Relaxed crystal structures

Ba3BeO4 (R-3c), relaxed in r2SCAN+rVV10:
{"group": "R-3c", "cell": {"a": 7.659, "c": 16.355}, "sites": [["Ba", "18e", 0.5945, 0, 0.25], ["Be", "6a", 0, 0, 0.25], ["O", "18e", 0.2046, 0, 0.25], ["O", "6b", 0, 0, 0]]}

BaBeO2 (Cmce), relaxed in r2SCAN+rVV10:
{"group": "Cmce", "cell": {"a": 5.404, "b": 10.535, "c": 7.22}, "sites": [["Ba", "8f", 0, 0.3422, 0.0651], ["Be", "8f", 0, 0.0483, 0.1373], ["O", "8f", 0, 0.1071, 0.9223], ["O", "8e", 0.25, 0.0904, 0.25]]}

Ba2BeSiO2N2 (Cmc21), relaxed in r2SCAN+rVV10:
{"group": "Cmc2_1", "cell": {"a": 5.393, "b": 11.238, "c": 7.511}, "sites": [["Ba", "4a", 0, 0.5964, 0.065], ["Ba", "4a", 0, 0.9252, 0.9288], ["Si", "4a", 0, 0.297, 0.1252], ["Be", "4a", 0, 0.2054, 0.8588], ["N", "4a", 0, 0.3587, 0.9167], ["N", "4a", 0, 0.148, 0.08], ["O", "8b", 0.248, 0.3437, 0.2434]]}

Ba2BeAlO3N (C2/m), relaxed in r2SCAN+rVV10:
{"group": "C2/m", "cell": {"a": 11.06, "b": 5.524, "c": 7.537, "beta": 94.23}, "sites": [["Ba", "4i", 0.3472, 0, 0.0598], ["Ba", "4i", 0.3262, 0.5, 0.4176], ["Al", "4i", 0.0522, 0, 0.1514], ["Be", "4i", 0.0486, 0.5, 0.3798], ["N", "4i", 0.1133, 0, 0.925], ["O", "4i", 0.1007, 0.5, 0.5922], ["O", "8j", 0.1, 0.2592, 0.2775]]}

Ba2BeSiO2N2 (C2), relaxed in r2SCAN+rVV10:
{"group": "C2", "cell": {"a": 10.92, "b": 5.546, "c": 7.45, "beta": 92.97}, "sites": [["Ba", "4c", 0.3466, 0, 0.0658], ["Ba", "4c", 0.33, 0.5085, 0.4272], ["Si", "4c", 0.0509, 0.0091, 0.1471], ["Be", "4c", 0.046, 0.5024, 0.3736], ["N", "4c", 0.1055, 0.9913, 0.9274], ["O", "4c", 0.1037, 0.5234, 0.5833], ["N", "4c", 0.0926, 0.2586, 0.2617], ["O", "4c", 0.0958, 0.7584, 0.2586]]}

Ba4Be3SiO6N2 (C2/m), relaxed in r2SCAN+rVV10:
{"group": "C2/m", "cell": {"a": 10.878, "b": 5.402, "c": 14.814, "beta": 88.2}, "sites": [["Ba", "4i", 0.3302, 0, 0.0403], ["Ba", "4i", 0.3418, 0, 0.533], ["Ba", "4i", 0.3583, 0.5, 0.23], ["Ba", "4i", 0.327, 0.5, 0.7082], ["Be", "4i", 0.0445, 0, 0.0637], ["Be", "4i", 0.0467, 0, 0.5659], ["Be", "4i", 0.9563, 0.5, 0.3242], ["Si", "4i", 0.0514, 0.5, 0.1825], ["O", "4i", 0.1024, 0, 0.9591], ["O", "4i", 0.1059, 0, 0.4607], ["N", "4i", 0.1179, 0.5, 0.2847], ["N", "4i", 0.8979, 0.5, 0.2081], ["O", "8j", 0.0945, 0.2526, 0.118], ["O", "8j", 0.9129, 0.2518, 0.3807]]}

Ba4Be3SiO6N2 (Pmna), relaxed in r2SCAN+rVV10:
{"group": "Pmna", "cell": {"a": 5.459, "b": 21.52, "c": 7.314}, "sites": [["Si", "4h", 0, 0.0279, 0.1408], ["N", "4h", 0, 0.0523, 0.911], ["N", "4g", 0.25, 0.057, 0.25], ["Ba", "4h", 0, 0.091, 0.5657], ["Be", "4h", 0, 0.2806, 0.3624], ["Be", "4h", 0, 0.2344, 0.6369], ["O", "4h", 0, 0.3101, 0.5753], ["O", "4h", 0, 0.2051, 0.4234], ["O", "4g", 0.25, 0.3005, 0.25], ["O", "4g", 0.25, 0.7855, 0.25], ["Ba", "4h", 0, 0.3337, 0.933], ["Ba", "4h", 0, 0.1804, 0.066], ["Be", "4h", 0, 0.5231, 0.1373], ["O", "4h", 0, 0.5527, 0.9248], ["O", "4g", 0.25, 0.5429, 0.25], ["Ba", "4h", 0, 0.5763, 0.567]]}

Ba4Be3SiO6N2 (C2), relaxed in r2SCAN+rVV10:
{"group": "C2", "cell": {"a": 10.737, "b": 5.479, "c": 14.672, "beta": 91.66}, "sites": [["Ba", "4c", 0.3453, -0.0138, 0.0362], ["Ba", "4c", 0.3448, 0.0077, 0.5289], ["Ba", "4c", 0.3326, 0.5, 0.2224], ["Ba", "4c", 0.3401, 0.5046, 0.7095], ["Si", "4c", 0.0499, -0.0051, 0.0741], ["Be", "4c", 0.0451, 0.4906, 0.1896], ["Be", "4c", 0.9511, 0.5081, 0.3211], ["Be", "4c", 0.0493, 0.0089, 0.5682], ["N", "4c", 0.1075, 0.9776, 0.9623], ["N", "4c", 0.0915, 0.2443, 0.1329], ["O", "4c", 0.0945, 0.7438, 0.131], ["O", "4c", 0.1047, 0.5105, 0.2953], ["O", "4c", 0.8935, 0.5087, 0.2147], ["O", "4c", 0.9102, 0.2594, 0.3763], ["O", "4c", 0.9095, 0.7573, 0.3764], ["O", "4c", 0.1058, 0.0087, 0.4636]]}

Ba2BeSiO2N2 (C2/m), relaxed in r2SCAN+rVV10:
{"group": "C2/m", "cell": {"a": 10.968, "b": 5.528, "c": 14.843, "beta": 89.88}, "sites": [["Ba", "4i", 0.339, 0, 0.0324], ["Ba", "4i", 0.3384, 0, 0.5297], ["Ba", "4i", 0.3476, 0.5, 0.2293], ["Ba", "4i", 0.3306, 0.5, 0.7083], ["Si", "4i", 0.0484, 0, 0.0721], ["Si", "4i", 0.0541, 0.5, 0.1898], ["Be", "4i", 0.9581, 0.5, 0.332], ["Be", "4i", 0.048, 0, 0.5661], ["N", "4i", 0.1061, 0, 0.9602], ["N", "8j", 0.0943, 0.2498, 0.1294], ["N", "4i", 0.1108, 0.5, 0.2967], ["O", "4i", 0.9014, 0.5, 0.2135], ["O", "8j", 0.9083, 0.2511, 0.3793], ["O", "4i", 0.1032, 0, 0.4615]]}

Ba2BeSiO2N2 (Pmna), relaxed in r2SCAN+rVV10:
{"group": "Pmna", "cell": {"a": 5.509, "b": 10.969, "c": 7.407}, "sites": [["Si", "4h", 0, 0.0534, 0.1407], ["N", "4h", 0, 0.1036, 0.9142], ["N", "4g", 0.25, 0.108, 0.25], ["Ba", "4h", 0, 0.175, 0.5661], ["Be", "4h", 0, 0.5441, 0.3629], ["O", "4h", 0, 0.6034, 0.574], ["O", "4g", 0.25, 0.5814, 0.25], ["Ba", "4h", 0, 0.6492, 0.9324]]}
